Relaxed structures: I41/amd ScVO4(100) on I4/mcm TlInTe2(110)

2 cells of ScVO4(100) on 2 of TlInTe2(110), with [010] along [1-1-1]; the film is strained by +4.7% and +0.6% in the plane and −1.6% along its normal. The learned potential PET-MAD placed the film on the substrate, for up to three pairs of terminations. DFT then relaxed up to 6 Å on each side of the interface, with the rest of the substrate held and the rest of the film rigid, and the same atoms of each slab alone.

The interface (16 In, 96 O, 24 Sc, 32 Te, 16 Tl and 24 V atoms), relaxed in r2SCAN+rVV10:
208
Lattice="7.0347 0 0 0.3964 12.405 0 0 0 60.48" pbc="T T F"
Tl 2.785 4.548 7.911
Tl 6.501 10.751 7.911
Te 4.48 1.542 8.293
Te 1.161 7.744 8.293
In 3.476 0.054 10.457
In 5.401 3.055 10.47
Te 1.128 3.585 10.543
Te 4.436 5.723 10.503
In 7.192 6.257 10.457
In 2.081 9.258 10.47
Te 4.844 9.787 10.543
Te 1.117 11.925 10.503
Te 4.442 1.544 12.653
Te 1.123 7.747 12.653
Tl 0.929 1.551 13.54
Tl 2.787 4.652 13.54
Tl 4.644 7.753 13.54
Tl 6.502 10.854 13.54
Te 6.304 4.652 14.38
Te 2.985 10.854 14.38
In 3.517 0 16.557
Te 6.314 0.432 16.557
Te 2.579 2.669 16.557
In 5.375 3.101 16.557
In 0.198 6.202 16.557
Te 2.994 6.635 16.557
Te 6.295 8.872 16.557
In 2.056 9.304 16.557
Te 6.304 4.652 18.734
Te 2.985 10.854 18.734
Tl 0.929 1.551 19.574
Tl 2.787 4.652 19.574
Tl 4.644 7.753 19.574
Tl 6.502 10.854 19.574
Te 4.446 1.551 20.415
Te 1.127 7.753 20.415
In 3.517 0 22.592
In 5.375 3.101 22.592
Te 1.137 3.533 22.592
Te 4.437 5.771 22.592
In 0.198 6.202 22.592
In 2.056 9.304 22.592
Te 4.852 9.736 22.592
Te 1.118 11.973 22.592
Te 4.446 1.551 24.768
Te 1.127 7.753 24.768
Tl 0.929 1.551 25.609
Tl 2.787 4.652 25.609
Tl 4.644 7.753 25.609
Tl 6.502 10.854 25.609
Te 6.308 4.65 26.548
Te 2.966 10.832 26.54
Te 6.274 0.414 28.611
Te 2.599 2.651 28.632
In 5.366 3.099 28.717
In 0.199 6.174 28.75
Te 2.969 6.624 28.66
Te 6.303 8.848 28.671
In 2.038 9.3 28.736
In 3.904 12.373 28.718
Te 6.293 4.623 30.936
Te 2.98 10.832 30.929
Tl 0.902 1.503 31.255
Tl 4.628 7.71 31.311
O 6.279 1.056 33.447
O 2.56 1.812 33.449
O 6.551 7.285 33.428
O 2.686 7.994 33.426
O 0.336 3.45 34.549
O 4.375 5.986 34.506
O 4.861 9.288 34.508
V 2.743 0.605 34.614
V 6.095 2.259 34.615
O 4.657 3.146 34.578
O 1.669 5.567 34.551
V 2.904 6.814 34.599
V 6.332 8.458 34.606
O 0.533 9.703 34.557
O 1.863 11.818 34.555
O 4.578 12.125 34.581
Sc 6.514 5.548 34.7
Sc 2.72 9.723 34.708
Sc 2.513 3.501 34.764
Sc 6.721 11.768 34.763
O 6.269 1.157 35.972
O 2.568 1.706 35.972
O 6.475 7.344 35.955
O 2.759 7.922 35.953
O 2.813 4.169 36.699
O 6.23 4.89 36.677
O 3.004 10.374 36.681
O 6.417 11.098 36.697
O 1.169 0.081 37.972
O 3.865 0.247 37.984
Sc 6.028 0.564 37.982
Sc 2.806 2.297 37.983
O 4.97 2.615 37.983
O 0.631 2.78 37.973
V 6.289 3.734 37.965
V 2.747 5.335 37.974
O 1.372 6.291 37.973
O 4.067 6.452 37.977
Sc 6.233 6.763 37.97
Sc 2.997 8.501 37.971
O 5.165 8.814 37.977
O 0.825 8.977 37.972
V 6.484 9.931 37.973
V 2.942 11.532 37.967
O 2.768 4.207 39.265
O 6.264 4.859 39.263
O 2.966 10.409 39.265
O 6.462 11.061 39.263
O 6.195 1.098 40.002
O 2.639 1.761 40.004
O 6.394 7.301 40.002
O 2.838 7.963 40.004
V 2.637 0.625 41.301
V 6.197 2.233 41.299
O 4.845 3.224 41.297
O 0.493 3.342 41.302
Sc 2.646 3.671 41.301
Sc 6.381 5.387 41.302
O 1.503 5.721 41.304
O 4.189 5.839 41.299
V 2.836 6.828 41.301
V 6.395 8.436 41.299
O 5.043 9.426 41.297
O 0.691 9.544 41.302
Sc 2.845 9.873 41.301
Sc 6.579 11.589 41.302
O 1.701 11.924 41.304
O 4.387 12.042 41.299
O 6.186 1.105 42.6
O 2.648 1.758 42.598
O 6.385 7.308 42.6
O 2.846 7.96 42.598
O 2.777 4.199 43.337
O 6.256 4.862 43.339
O 2.975 10.402 43.337
O 6.454 11.065 43.339
O 1.229 0.122 44.632
O 3.911 0.241 44.637
Sc 6.065 0.569 44.636
Sc 2.764 2.286 44.637
O 4.921 2.62 44.639
O 0.572 2.738 44.634
V 6.254 3.727 44.636
V 2.779 5.335 44.634
O 1.427 6.325 44.632
O 4.109 6.443 44.637
Sc 6.263 6.772 44.636
Sc 2.963 8.488 44.637
O 5.12 8.822 44.639
O 0.771 8.941 44.634
V 6.452 9.929 44.636
V 2.977 11.537 44.634
O 2.768 4.207 45.935
O 6.264 4.859 45.933
O 2.966 10.409 45.935
O 6.462 11.061 45.933
O 6.195 1.098 46.672
O 2.639 1.761 46.674
O 6.394 7.301 46.672
O 2.838 7.963 46.674
V 2.662 0.633 47.967
V 6.172 2.226 47.965
O 4.804 3.194 47.955
O 0.461 3.338 47.966
Sc 2.626 3.683 47.971
Sc 6.406 5.378 47.972
O 1.535 5.725 47.967
O 4.225 5.863 47.957
V 2.86 6.835 47.967
V 6.37 8.428 47.965
O 5.003 9.396 47.955
O 0.659 9.541 47.966
Sc 2.824 9.886 47.971
Sc 6.605 11.58 47.972
O 1.733 11.927 47.967
O 4.424 12.066 47.957
O 6.207 1.062 49.244
O 2.625 1.798 49.244
O 6.405 7.264 49.244
O 2.823 8 49.244
O 2.861 4.264 49.987
O 6.176 4.793 49.987
O 3.059 10.466 49.987
O 6.374 10.996 49.987
Sc 5.929 0.377 51.186
Sc 2.906 2.479 51.186
Sc 6.128 6.58 51.186
Sc 3.104 8.681 51.186
O 1.021 0.013 51.409
O 3.734 0.389 51.433
O 5.102 2.469 51.433
O 0.782 2.839 51.414
V 6.354 3.694 51.361
V 2.683 5.365 51.361
O 1.219 6.216 51.409
O 3.933 6.591 51.433
O 5.301 8.671 51.433
O 0.98 9.042 51.414
V 6.552 9.896 51.361
V 2.881 11.567 51.361
O 2.879 4.165 52.503
O 6.155 4.895 52.502
O 3.077 10.367 52.503
O 6.353 11.097 52.502

The strained slab of I41/amd ScVO4(100) alone (96 O, 24 Sc and 24 V atoms), relaxed in r2SCAN+rVV10:
144
Lattice="7.0347 0 0 0.3964 12.405 0 0 0 33.6" pbc="T T F"
O 6.312 1.053 7.267
O 2.519 1.797 7.268
O 6.51 7.255 7.268
O 2.715 7.999 7.269
V 2.73 0.597 8.414
V 6.101 2.253 8.413
O 4.64 3.104 8.367
O 0.311 3.486 8.354
O 1.682 5.567 8.355
O 4.388 5.948 8.368
V 2.927 6.8 8.415
V 6.298 8.454 8.414
O 4.837 9.305 8.369
O 0.508 9.689 8.355
O 1.881 11.769 8.354
O 4.587 12.151 8.367
Sc 2.5 3.475 8.578
Sc 6.528 5.577 8.577
Sc 2.696 9.678 8.578
Sc 6.727 11.78 8.577
O 6.277 1.159 9.788
O 2.554 1.691 9.788
O 6.474 7.36 9.788
O 2.751 7.894 9.789
O 2.796 4.155 10.525
O 6.228 4.896 10.524
O 2.996 10.359 10.525
O 6.429 11.099 10.524
O 1.175 0.084 11.804
O 3.868 0.238 11.807
Sc 6.035 0.567 11.797
Sc 2.793 2.283 11.798
O 4.96 2.613 11.808
O 0.619 2.767 11.805
V 6.281 3.729 11.799
V 2.744 5.324 11.799
O 1.371 6.284 11.804
O 4.065 6.441 11.807
Sc 6.232 6.768 11.798
Sc 2.993 8.487 11.798
O 5.159 8.816 11.807
O 0.818 8.972 11.805
V 6.48 9.932 11.799
V 2.944 11.527 11.8
O 2.765 4.202 13.097
O 6.261 4.854 13.094
O 2.963 10.404 13.097
O 6.459 11.056 13.094
O 6.192 1.093 13.834
O 2.636 1.756 13.836
O 6.391 7.296 13.834
O 2.835 7.959 13.836
V 2.634 0.621 15.132
V 6.194 2.229 15.13
O 4.842 3.219 15.128
O 0.49 3.337 15.133
Sc 2.643 3.666 15.132
Sc 6.378 5.382 15.133
O 1.5 5.717 15.136
O 4.186 5.835 15.13
V 2.832 6.823 15.132
V 6.392 8.431 15.13
O 5.04 9.422 15.128
O 0.688 9.54 15.133
Sc 2.841 9.868 15.132
Sc 6.576 11.585 15.133
O 1.698 11.919 15.136
O 4.384 12.037 15.13
O 6.183 1.101 16.432
O 2.645 1.753 16.43
O 6.382 7.303 16.432
O 2.843 7.955 16.43
O 2.774 4.195 17.169
O 6.253 4.857 17.171
O 2.972 10.397 17.169
O 6.451 11.06 17.171
O 1.226 0.118 18.463
O 3.908 0.236 18.468
Sc 6.062 0.565 18.467
Sc 2.761 2.281 18.468
O 4.918 2.615 18.471
O 0.569 2.733 18.465
V 6.251 3.722 18.467
V 2.776 5.33 18.465
O 1.424 6.32 18.463
O 4.106 6.438 18.468
Sc 6.26 6.767 18.467
Sc 2.96 8.484 18.468
O 5.117 8.818 18.471
O 0.768 8.936 18.465
V 6.449 9.925 18.467
V 2.974 11.532 18.465
O 2.765 4.202 19.767
O 6.261 4.854 19.765
O 2.963 10.404 19.767
O 6.459 11.056 19.765
O 6.192 1.093 20.504
O 2.636 1.756 20.506
O 6.391 7.296 20.504
O 2.835 7.959 20.506
V 2.659 0.628 21.798
V 6.169 2.221 21.796
O 4.802 3.189 21.786
O 0.458 3.333 21.797
Sc 2.623 3.679 21.802
Sc 6.403 5.373 21.803
O 1.532 5.72 21.799
O 4.222 5.858 21.788
V 2.857 6.83 21.798
V 6.367 8.424 21.796
O 5 9.392 21.786
O 0.656 9.536 21.797
Sc 2.821 9.881 21.802
Sc 6.602 11.575 21.803
O 1.73 11.922 21.799
O 4.421 12.061 21.788
O 6.204 1.057 23.075
O 2.622 1.793 23.076
O 6.402 7.26 23.075
O 2.82 7.995 23.076
O 2.858 4.259 23.819
O 6.173 4.789 23.819
O 3.056 10.461 23.819
O 6.372 10.991 23.819
Sc 5.926 0.372 25.017
Sc 2.903 2.474 25.017
Sc 6.125 6.575 25.017
Sc 3.101 8.677 25.017
O 1.018 0.009 25.24
O 0.779 2.835 25.245
V 6.351 3.689 25.192
V 2.68 5.36 25.192
O 1.216 6.211 25.24
O 0.977 9.037 25.245
V 6.549 9.891 25.192
V 2.878 11.562 25.192
O 3.731 0.384 25.264
O 5.099 2.464 25.265
O 3.93 6.587 25.264
O 5.298 8.667 25.265
O 2.876 4.16 26.334
O 6.152 4.89 26.333
O 3.074 10.363 26.334
O 6.35 11.092 26.333
